Relaxed structures from a DFT study of O at the asymmetric 35.4° grain boundary (1 -4 1)/(-11 -4 5) (Σ27) in fcc Cu

They can include metastable forms and reference structures, such as a clean host or a free molecule. Learned potentials proposed many of the starting structures, and made any amorphous part.

A form of the boundary (Cu226O8), relaxed in r2SCAN:
234
Lattice="7.5851 0 -0.004 2.5284 10.727 -0.0094 -0.1957 -7.9304 32.9392" pbc="T T T"
Cu 3.793 0 0
Cu 6.323 -0.002 0.012
Cu 3.773 10.704 -0.008
Cu 2.535 6.556 0.414
Cu 5.064 6.555 0.417
Cu 7.585 6.551 0.425
Cu 1.262 2.382 0.848
Cu 3.784 2.382 0.846
Cu 6.318 2.378 0.859
Cu 2.538 8.932 1.254
Cu 5.062 8.935 1.257
Cu 7.592 8.931 1.269
Cu 1.273 4.755 1.681
Cu 3.794 4.769 1.691
Cu 6.318 4.756 1.685
Cu 2.528 0.593 2.106
Cu 5.051 0.586 2.107
Cu 7.591 0.588 2.122
Cu 3.806 7.15 2.525
Cu 6.324 7.146 2.538
Cu 8.868 7.136 2.52
Cu 2.525 2.981 2.969
Cu 5.038 2.976 2.956
Cu 7.587 2.965 2.974
Cu 3.805 9.522 3.371
Cu 6.318 9.528 3.374
Cu 8.867 9.514 3.359
Cu 7.601 5.334 3.763
Cu 2.55 5.352 3.801
Cu 5.065 5.358 3.792
Cu 1.297 1.173 4.232
Cu 3.775 1.188 4.231
Cu 6.295 1.174 4.196
Cu 7.612 7.727 4.604
Cu 2.57 7.707 4.657
Cu 5.049 7.735 4.671
Cu 1.257 3.558 5.108
Cu 3.783 3.583 5.103
Cu 6.291 3.569 5.071
Cu 2.551 -0.623 5.528
Cu 5.053 -0.617 5.475
Cu 7.601 -0.648 5.459
Cu 6.39 5.94 5.85
Cu 8.889 5.911 5.862
Cu 3.857 5.921 5.951
Cu 7.551 1.747 6.213
Cu 5.077 1.728 6.298
Cu 2.507 1.815 6.421
Cu 6.345 8.331 6.704
Cu 8.801 8.349 6.663
Cu 3.831 8.293 6.932
Cu 5.099 4.083 7.233
Cu 7.529 4.26 7.235
Cu 2.376 4.151 7.256
Cu 6.336 -0.074 7.547
Cu 1.244 0.034 7.464
Cu 3.873 -0.243 7.902
O 3.934 1.745 7.905
Cu 5.432 6.498 7.955
Cu 8.059 6.491 8.113
O 9.785 7.809 8.258
Cu 8.374 2.311 8.397
Cu 3.018 6.174 8.525
O 6.435 3.226 8.602
O 3.851 4.511 8.701
Cu 6.673 8.266 9.104
Cu 2.046 -1.262 9.259
Cu 5.456 1.561 9.282
Cu 7.611 0.226 9.52
Cu 3.095 2.815 9.465
Cu 8.777 4.503 9.642
Cu 6.673 5.824 9.953
Cu 7.456 -2.19 10.109
Cu 5.392 -0.709 10.213
Cu 4.592 7.201 10.161
Cu 3.265 0.555 10.423
Cu 6.677 3.399 10.574
Cu 1.209 1.979 10.725
Cu 4.494 4.77 10.702
Cu 2.406 6.198 11.029
Cu 7.918 7.574 11.145
Cu 3.325 -1.767 11.36
Cu 1.205 -0.439 11.491
Cu 6.612 1.045 11.557
Cu 4.515 2.381 11.585
Cu 2.444 3.783 11.777
Cu 7.929 5.148 11.958
Cu 5.808 6.532 12.161
Cu 1.146 -2.771 12.299
Cu 6.631 -1.379 12.36
Cu 4.544 0.016 12.55
Cu 2.462 1.377 12.714
Cu 7.888 2.8 12.828
Cu 5.785 4.145 12.844
Cu 3.698 5.547 13.055
Cu 9.16 6.952 13.257
Cu 4.547 -2.393 13.427
Cu 2.442 -0.997 13.582
Cu 7.895 0.405 13.661
Cu 5.776 1.798 13.787
Cu 3.695 3.174 13.904
Cu 9.187 4.557 14.07
Cu 7.07 5.937 14.22
Cu 2.423 -3.377 14.384
Cu 0.303 -1.976 14.518
Cu 5.794 -0.594 14.643
Cu 3.696 0.79 14.819
Cu 1.586 2.182 14.919
Cu 7.052 3.574 15.042
Cu 4.952 4.956 15.156
Cu 2.849 6.354 15.332
Cu 5.794 -2.983 15.519
Cu 3.694 -1.593 15.67
Cu 1.573 -0.198 15.79
Cu 7.054 1.192 15.901
Cu 4.943 2.581 16.031
Cu 2.856 3.962 16.177
Cu 8.333 5.351 16.318
Cu 6.214 6.749 16.467
Cu 1.568 -2.58 16.625
Cu 7.045 -1.19 16.765
Cu 4.958 0.191 16.911
Cu 2.846 1.58 17.042
Cu 8.327 2.97 17.153
Cu 6.207 4.365 17.273
Cu 4.106 5.755 17.423
Cu 7.052 -3.582 17.611
Cu 4.948 -2.184 17.787
Cu 2.849 -0.802 17.901
Cu 8.314 0.589 18.024
Cu 6.205 1.981 18.123
Cu 4.107 3.366 18.299
Cu 9.597 4.748 18.424
Cu 7.478 6.149 18.559
Cu 2.83 -3.165 18.723
Cu 0.713 -1.785 18.873
Cu 6.205 -0.402 19.039
Cu 4.124 0.974 19.156
Cu 2.005 2.367 19.282
Cu 7.458 3.769 19.361
Cu 5.354 5.165 19.516
Cu 0.74 -4.18 19.685
Cu 6.203 -2.775 19.888
Cu 4.115 -1.374 20.099
Cu 2.013 -0.028 20.115
Cu 7.438 1.394 20.228
Cu 5.356 2.756 20.392
Cu 3.269 4.151 20.582
Cu 8.754 5.543 20.643
Cu 4.093 -3.761 20.781
Cu 1.971 -2.376 20.985
Cu 7.457 -1.012 21.165
Cu 5.385 0.391 21.357
Cu 3.288 1.727 21.385
Cu 8.695 3.211 21.452
Cu 6.576 4.539 21.582
Cu 1.982 -4.802 21.797
Cu 7.495 -3.426 21.914
Cu 5.407 -1.998 22.24
Cu 8.691 0.792 22.217
Cu 3.223 -0.627 22.368
Cu 6.636 2.217 22.52
Cu 4.508 3.481 22.729
Cu 5.309 -4.429 22.782
Cu 2.445 4.961 22.834
Cu 3.227 -3.052 22.989
Cu 1.124 -1.732 23.301
Cu 2.289 2.545 23.423
Cu 6.805 -0.044 23.478
Cu 4.444 1.211 23.661
Cu 7.854 4.034 23.684
Cu 3.228 -5.494 23.838
O 6.049 -1.739 24.242
O 3.466 -0.454 24.341
Cu 6.882 -3.402 24.417
Cu 1.527 0.461 24.546
O 0.115 -5.037 24.685
Cu 1.841 -3.719 24.829
Cu 4.469 -3.727 24.988
O 5.966 1.027 25.037
Cu 6.027 3.015 25.041
Cu 3.565 2.846 25.396
Cu 8.656 2.738 25.479
Cu 2.372 -1.489 25.708
Cu 7.524 -1.38 25.686
Cu 4.802 -1.312 25.709
Cu 6.069 -5.521 26.01
Cu 3.555 -5.56 26.239
Cu 1.1 -5.577 26.279
Cu 7.393 0.957 26.521
Cu 4.823 1.044 26.645
Cu 2.35 1.025 26.73
Cu 6.043 -3.149 26.991
Cu 3.51 -3.168 27.092
Cu 1.011 -3.139 27.081
Cu 7.35 3.395 27.415
Cu 2.299 3.42 27.483
Cu 4.847 3.389 27.467
Cu 6.117 -0.811 27.84
Cu 8.643 -0.786 27.834
Cu 3.609 -0.797 27.872
Cu 2.289 -4.956 28.339
Cu 4.851 -4.963 28.272
Cu 7.331 -4.936 28.286
Cu 3.605 1.598 28.746
Cu 6.125 1.584 28.712
Cu 8.603 1.599 28.71
Cu 7.351 -2.58 29.142
Cu 2.3 -2.562 29.179
Cu 4.836 -2.587 29.15
Cu 3.582 -6.756 29.568
Cu 1.033 -6.742 29.584
Cu 6.096 -6.75 29.571
Cu 2.313 -0.193 29.969
Cu 4.862 -0.204 29.987
Cu 7.376 -0.209 29.974
Cu 1.032 -4.364 30.423
Cu 3.576 -4.375 30.404
Cu 6.094 -4.378 30.417
Cu 2.309 2.184 30.821
Cu 4.849 2.186 30.836
Cu 7.372 2.178 30.836
Cu 3.582 -1.984 31.257
Cu 6.106 -1.997 31.252
Cu 8.627 -1.983 31.262
Cu 2.309 -6.159 31.674
Cu 4.839 -6.163 31.685
Cu 7.362 -6.16 31.688
Cu 3.582 0.394 32.084
Cu 6.116 0.39 32.097
Cu 8.638 0.39 32.095
Cu 2.316 -3.779 32.517
Cu 4.836 -3.784 32.525
Cu 7.365 -3.784 32.528

A form of the boundary (Cu228O8), relaxed in r2SCAN:
236
Lattice="7.5851 0 0.0011 2.5284 10.727 -0.0103 1.9776 -3.2175 33.3635" pbc="T T T"
Cu 1.276 0 0.008
Cu 3.793 0 0
Cu 8.843 10.694 -0.011
Cu 2.527 6.555 0.428
Cu 5.056 6.559 0.438
Cu 7.582 6.556 0.43
Cu 1.28 2.383 0.839
Cu 3.798 2.383 0.83
Cu 6.329 2.386 0.838
Cu 2.515 8.931 1.278
Cu 5.045 8.934 1.287
Cu 7.574 8.935 1.287
Cu 1.279 4.759 1.676
Cu 3.801 4.761 1.676
Cu 6.331 4.757 1.668
Cu 2.543 0.595 2.112
Cu 5.052 0.59 2.086
Cu 7.59 0.578 2.06
Cu 6.328 7.138 2.549
Cu 8.847 7.142 2.535
Cu 3.788 7.141 2.555
Cu 7.613 2.982 2.949
Cu 2.563 2.968 2.974
Cu 5.047 2.966 2.959
Cu 3.752 9.525 3.397
Cu 6.301 9.549 3.389
Cu 8.823 9.53 3.416
Cu 2.54 5.319 3.79
Cu 5.094 5.316 3.766
Cu 7.622 5.342 3.796
Cu 1.272 1.152 4.148
Cu 6.366 1.16 4.098
Cu 3.838 1.178 4.257
Cu 2.47 7.759 4.645
Cu 5.076 7.78 4.632
Cu 7.562 7.746 4.665
Cu 6.313 3.527 5.044
Cu 8.827 3.528 5.069
Cu 3.869 3.526 5.222
Cu 4.962 10.15 5.515
Cu 7.495 10.115 5.548
Cu 7.499 -0.516 5.646
Cu 3.877 5.983 5.725
Cu 6.32 5.947 5.869
Cu 8.974 5.936 5.925
Cu 5.948 1.477 6.366
Cu 1.074 1.488 6.558
O 2.455 2.958 6.558
Cu 3.646 8.29 6.709
Cu 3.546 1.279 6.804
Cu 8.803 8.296 6.784
Cu 6.07 8.354 6.832
O 7.653 5.28 7.201
Cu 7.208 3.312 7.385
Cu 4.997 4.528 7.397
Cu 2.992 6.182 7.865
Cu 1.987 -0.5 7.987
Cu 4.63 -0.411 8.132
O 7.459 8.137 8.153
Cu 7.258 0.726 8.257
Cu 3.013 3.554 8.413
Cu 5.176 2.244 8.472
Cu 6.474 6.332 8.634
Cu 8.643 4.981 8.808
Cu 4.507 7.75 8.948
Cu 10.074 8.986 8.911
O 6.165 -0.403 9.42
Cu 3.107 1.209 9.358
Cu 8.527 2.534 9.465
Cu 6.441 3.981 9.682
Cu 4.37 5.33 9.727
Cu 9.88 6.749 10.066
Cu 7.76 8.105 10.085
Cu 5.652 9.55 10.196
Cu 1.077 0.173 10.332
Cu 6.464 1.568 10.525
Cu 4.334 2.971 10.643
Cu 2.269 4.332 10.762
Cu 7.725 5.747 10.944
Cu 5.654 7.099 11.023
Cu 3.57 8.514 11.2
Cu 6.501 -0.848 11.351
Cu 4.351 0.576 11.485
Cu 2.249 1.964 11.606
Cu 7.734 3.347 11.75
Cu 5.617 4.741 11.912
Cu 3.551 6.114 12.077
Cu 8.997 7.527 12.212
Cu 6.884 8.896 12.302
Cu 2.271 -0.43 12.464
Cu 7.751 0.952 12.592
Cu 5.628 2.35 12.736
Cu 3.513 3.743 12.893
Cu 8.999 5.128 13.032
Cu 6.889 6.518 13.184
Cu 4.795 7.904 13.311
Cu 10.272 9.305 13.438
Cu 5.629 -0.043 13.571
Cu 3.521 1.358 13.726
Cu 8.998 2.746 13.863
Cu 6.891 4.135 14.009
Cu 4.792 5.523 14.171
Cu 10.262 6.914 14.302
Cu 8.153 8.31 14.44
Cu 3.522 -1.031 14.57
Cu 1.418 0.363 14.712
Cu 6.891 1.748 14.842
Cu 4.785 3.142 14.989
Cu 2.679 4.534 15.145
Cu 8.154 5.926 15.284
Cu 6.047 7.318 15.425
Cu 3.937 8.705 15.551
Cu 6.894 -0.634 15.691
Cu 4.787 0.756 15.826
Cu 2.678 2.148 15.972
Cu 8.153 3.541 16.112
Cu 6.051 4.93 16.27
Cu 3.943 6.322 16.409
Cu 9.419 7.714 16.543
Cu 7.312 9.102 16.67
Cu 2.677 -0.237 16.817
Cu 8.153 1.155 16.951
Cu 6.046 2.547 17.09
Cu 3.943 3.936 17.248
Cu 9.418 5.328 17.388
Cu 7.309 6.721 17.534
Cu 5.202 8.11 17.669
Cu 8.159 -1.228 17.809
Cu 6.049 0.158 17.934
Cu 3.942 1.551 18.076
Cu 9.418 2.942 18.215
Cu 7.311 4.334 18.371
Cu 5.205 5.728 18.518
Cu 10.678 7.114 18.648
Cu 8.574 8.508 18.79
Cu 3.943 -0.834 18.92
Cu 1.834 0.562 19.058
Cu 7.304 1.954 19.189
Cu 5.205 3.341 19.351
Cu 3.098 4.73 19.497
Cu 8.575 6.118 19.634
Cu 6.468 7.52 19.789
Cu 1.824 -1.828 19.922
Cu 7.301 -0.427 20.049
Cu 5.207 0.958 20.176
Cu 3.097 2.348 20.328
Cu 8.584 3.734 20.467
Cu 6.468 5.126 20.624
Cu 4.345 6.524 20.768
Cu 9.826 7.906 20.896
Cu 5.212 -1.419 21.058
Cu 3.099 -0.051 21.148
Cu 8.545 1.363 21.283
Cu 6.479 2.736 21.448
Cu 4.363 4.129 21.61
Cu 9.847 5.513 21.754
Cu 7.745 6.9 21.875
Cu 5.595 8.324 22.009
Cu 8.526 -1.038 22.16
Cu 6.442 0.378 22.337
Cu 4.371 1.729 22.416
Cu 9.827 3.144 22.598
Cu 7.762 4.506 22.717
Cu 5.632 5.908 22.835
Cu 11.02 7.303 23.028
Cu 6.444 -2.073 23.164
Cu 4.336 -0.629 23.275
Cu 2.216 0.727 23.294
Cu 7.726 2.147 23.633
Cu 5.655 3.496 23.678
Cu 3.569 4.942 23.895
O 5.931 7.879 23.94
Cu 8.989 6.268 24.002
Cu 2.022 -1.51 24.449
Cu 7.589 -0.274 24.412
Cu 3.453 2.495 24.552
Cu 5.622 1.144 24.726
Cu 9.083 3.923 24.947
Cu 6.921 5.233 24.888
Cu 4.838 6.751 25.103
O 4.637 -0.66 25.207
Cu 7.466 7.887 25.228
Cu 10.109 7.976 25.373
Cu 9.104 1.295 25.495
Cu 7.099 2.949 25.963
Cu 4.889 4.165 25.975
O 4.443 2.197 26.159
Cu 6.026 -0.878 26.528
Cu 3.293 -0.82 26.576
Cu 8.55 6.197 26.556
Cu 8.45 -0.814 26.651
O 9.641 4.518 26.802
Cu 11.022 5.988 26.801
Cu 6.148 6 26.994
Cu 3.122 1.541 27.435
Cu 5.776 1.529 27.491
Cu 8.219 1.493 27.635
Cu 4.597 7.993 27.714
Cu 7.134 -2.673 27.845
Cu 4.601 -2.639 27.812
Cu 8.227 3.951 28.138
Cu 3.269 3.948 28.291
Cu 5.783 3.949 28.316
Cu 4.534 -0.27 28.695
Cu 7.02 -0.303 28.727
Cu 9.626 -0.283 28.715
Cu 8.258 6.298 29.103
Cu 10.824 6.325 29.212
Cu 5.731 6.317 29.262
Cu 4.474 2.135 29.564
Cu 7.002 2.16 29.594
Cu 9.556 2.157 29.57
Cu 3.273 -2.053 29.944
Cu 5.796 -2.072 29.971
Cu 8.344 -2.049 29.963
Cu 4.483 4.494 30.411
Cu 7.05 4.511 30.401
Cu 9.533 4.509 30.386
Cu 3.249 0.334 30.825
Cu 5.768 0.339 30.811
Cu 8.308 0.335 30.805
Cu 9.553 6.881 31.248
Cu 4.506 6.898 31.3
Cu 7.044 6.886 31.274
Cu 5.765 2.72 31.692
Cu 8.295 2.715 31.684
Cu 10.817 2.717 31.684
Cu 4.522 -1.458 32.073
Cu 7.051 -1.457 32.073
Cu 9.581 -1.455 32.082
Cu 5.767 5.09 32.522
Cu 8.298 5.093 32.53
Cu 10.816 5.094 32.521
Cu 4.514 0.92 32.93
Cu 7.041 0.917 32.922
Cu 9.57 0.921 32.932

A form of the boundary (Cu228O8), relaxed in r2SCAN:
236
Lattice="7.5851 0 0.0027 2.5284 10.727 0.0009 -1.0964 -4.0677 33.1896" pbc="T T T"
Cu 3.793 0 0
Cu 8.848 10.724 0.006
Cu 2.53 6.558 0.432
Cu 5.058 6.558 0.429
Cu 7.588 6.555 0.439
Cu 1.263 2.374 0.819
Cu 3.794 2.376 0.817
Cu 6.318 2.372 0.827
Cu 2.531 8.936 1.29
Cu 5.058 8.946 1.282
Cu 7.587 8.936 1.294
Cu 1.271 4.756 1.677
Cu 3.799 4.767 1.674
Cu 6.322 4.759 1.685
Cu 2.527 0.593 2.102
Cu 5.048 0.583 2.112
Cu 7.58 0.577 2.105
Cu 6.317 7.15 2.547
Cu 3.81 7.158 2.541
Cu 8.856 7.142 2.56
Cu 7.587 2.949 2.918
Cu 2.548 2.969 2.912
Cu 5.049 2.964 2.933
Cu 3.804 9.545 3.407
Cu 6.3 9.542 3.406
Cu 8.849 9.513 3.413
Cu 7.599 5.331 3.778
Cu 2.566 5.358 3.781
Cu 5.053 5.367 3.799
Cu 6.304 1.142 4.205
Cu 1.265 1.172 4.201
Cu 3.768 1.193 4.229
Cu 2.589 7.743 4.649
Cu 7.548 7.719 4.647
Cu 5.054 7.776 4.706
Cu 1.33 3.532 4.967
Cu 6.316 3.504 4.99
Cu 3.812 3.577 5.076
Cu 0.037 -0.603 5.534
Cu 4.993 -0.626 5.508
Cu 2.507 -0.55 5.625
Cu 8.916 5.941 5.83
Cu 6.3 5.898 5.855
Cu 3.832 5.986 6
Cu 5.023 1.702 6.325
Cu 7.579 1.732 6.291
Cu 2.47 1.811 6.367
Cu 8.86 8.308 6.618
Cu 6.326 8.337 6.821
Cu 7.701 4.098 6.913
Cu 3.739 8.421 6.914
Cu 5.173 4.05 7.153
Cu 2.599 4.262 7.208
Cu 6.32 -0.116 7.523
Cu 3.777 -0.024 7.798
Cu 7.579 6.513 7.788
Cu 1.181 0.207 7.896
Cu 2.403 6.664 8.108
Cu 3.723 2.385 8.341
O 5.072 7.948 8.327
Cu 6.335 2.288 8.404
Cu 4.775 5.997 8.492
Cu 1.298 2.784 8.671
Cu 6.934 4.602 9.01
Cu 8.472 8.489 8.987
O 5.323 -0.366 9.244
O 2.507 -0.196 9.284
O 7.742 1.36 9.428
Cu 2.713 4.793 9.643
Cu 4.881 3.789 9.785
Cu 6.285 7.565 9.885
Cu 4.106 8.914 9.886
Cu 8.404 6.282 10.031
Cu 7.158 -0.355 10.245
Cu 4.942 1.281 10.337
Cu 2.845 2.582 10.664
Cu 8.312 3.966 10.877
Cu 4.018 6.609 10.896
Cu 6.172 5.415 11.07
Cu 2.072 8.072 11.121
Cu 4.964 -1.272 11.161
Cu 2.827 0.128 11.179
Cu 0.687 1.569 11.408
Cu 6.174 2.981 11.726
Cu 4.048 4.358 11.969
Cu 2 5.712 12.079
Cu 7.479 7.164 12.144
Cu 5.342 8.43 12.108
Cu 0.783 -0.873 12.284
Cu 6.219 0.534 12.458
Cu 4.11 1.899 12.64
Cu 1.971 3.31 12.882
Cu 7.449 4.749 13.066
Cu 5.316 6.147 13.197
Cu 3.255 7.5 13.242
Cu 8.751 8.913 13.329
Cu 4.073 -0.486 13.368
Cu 1.994 0.912 13.508
Cu 7.466 2.316 13.744
Cu 5.345 3.727 13.989
Cu 3.224 5.126 14.178
Cu 8.714 6.541 14.266
Cu 1.998 -1.458 14.432
Cu 6.612 7.915 14.355
Cu 7.501 -0.067 14.559
Cu 5.374 1.31 14.717
Cu 3.256 2.717 14.905
Cu 1.126 4.135 15.115
Cu 6.602 5.544 15.272
Cu 4.494 6.926 15.404
Cu 2.407 8.303 15.476
Cu 5.365 -1.051 15.554
Cu 3.263 0.324 15.656
Cu 1.164 1.72 15.823
Cu 6.624 3.123 16.025
Cu 4.506 4.537 16.229
Cu 2.38 5.937 16.388
Cu 7.867 7.321 16.5
Cu 3.25 -2.034 16.595
Cu 1.162 -0.662 16.69
Cu 6.649 0.722 16.802
Cu 4.523 2.123 16.961
Cu 2.405 3.536 17.165
Cu 7.865 4.94 17.367
Cu 5.766 6.335 17.534
Cu 3.664 7.71 17.636
Cu 6.622 -1.644 17.714
Cu 4.535 -0.267 17.786
Cu 2.427 1.115 17.918
Cu 7.902 2.524 18.075
Cu 5.773 3.942 18.285
Cu 3.655 5.35 18.473
Cu 1.528 6.727 18.631
Cu 2.417 -1.255 18.835
Cu 7.031 8.117 18.758
Cu 0.315 0.119 18.924
Cu 5.805 1.533 19.012
Cu 3.684 2.932 19.201
Cu 1.563 4.343 19.446
Cu 7.035 5.747 19.682
Cu 4.956 7.146 19.822
Cu 0.278 -2.254 19.861
Cu 5.774 -0.841 19.948
Cu 3.713 0.512 19.993
Cu 1.58 1.911 20.124
Cu 7.058 3.349 20.308
Cu 4.919 4.761 20.55
Cu 2.81 6.125 20.732
Cu 8.246 7.532 20.906
Cu 1.55 -0.505 21.046
Cu 3.687 -1.771 21.082
Cu 7.029 0.948 21.111
Cu 4.981 2.302 21.221
Cu 2.855 3.678 21.464
Cu 8.342 5.09 21.782
Cu 6.202 6.531 22.011
Cu 4.065 7.931 22.029
Cu 6.957 -1.413 22.069
Cu 2.857 1.245 22.12
Cu 5.011 0.051 22.294
Cu 0.717 2.693 22.313
Cu 6.184 4.077 22.526
Cu 4.087 5.378 22.853
Cu 1.871 7.015 22.945
Cu 0.625 0.377 23.159
Cu 4.923 -2.255 23.304
Cu 2.744 -0.906 23.305
Cu 4.148 2.87 23.405
Cu 6.316 1.866 23.547
O 1.287 5.299 23.762
O 6.522 6.855 23.906
O 3.706 7.025 23.946
Cu 0.557 -1.83 24.203
Cu 2.095 2.057 24.18
Cu 7.731 3.875 24.519
Cu 4.254 0.663 24.698
Cu 5.306 4.275 24.85
Cu 2.694 4.371 24.786
O 3.957 -1.289 24.863
Cu 6.626 -0.005 25.082
Cu 7.848 6.452 25.294
Cu 1.45 0.146 25.402
Cu 5.252 6.683 25.392
Cu 2.709 6.775 25.668
Cu 6.43 2.397 25.983
Cu 3.856 2.609 26.037
Cu 5.29 -1.762 26.276
Cu 1.328 2.561 26.277
Cu 2.703 -1.678 26.369
Cu 0.169 -1.649 26.572
Cu 6.559 4.848 26.823
Cu 1.45 4.928 26.899
Cu 4.006 4.957 26.865
Cu 5.197 0.673 27.19
Cu 2.729 0.761 27.335
Cu 0.113 0.719 27.36
Cu 6.522 7.209 27.565
Cu 4.036 7.285 27.682
Cu 8.992 7.262 27.656
Cu 5.217 3.082 28.114
Cu 7.699 3.127 28.223
Cu 2.713 3.155 28.2
Cu 1.481 -1.06 28.543
Cu 3.975 -1.117 28.484
Cu 6.44 -1.083 28.541
Cu 2.725 5.517 28.985
Cu 5.261 5.466 28.961
Cu 7.764 5.487 28.989
Cu 1.43 1.329 29.412
Cu 3.976 1.292 29.391
Cu 6.463 1.301 29.409
Cu 0.18 -2.854 29.778
Cu 2.729 -2.883 29.784
Cu 5.225 -2.885 29.783
Cu 1.442 3.711 30.272
Cu 3.98 3.695 30.257
Cu 6.481 3.69 30.278
Cu 0.173 -0.483 30.63
Cu 2.712 -0.491 30.643
Cu 5.219 -0.499 30.649
Cu 1.449 6.083 31.086
Cu 3.981 6.076 31.078
Cu 6.502 6.066 31.089
Cu 2.707 1.9 31.505
Cu 5.23 1.892 31.516
Cu 7.758 1.904 31.513
Cu 1.442 -2.277 31.896
Cu 3.971 -2.287 31.908
Cu 6.498 -2.277 31.9
Cu 2.711 4.287 32.363
Cu 5.235 4.283 32.373
Cu 7.766 4.285 32.371
Cu 1.441 0.105 32.751
Cu 3.971 0.102 32.761
Cu 6.499 0.101 32.758
Cu 0.18 -4.065 33.184
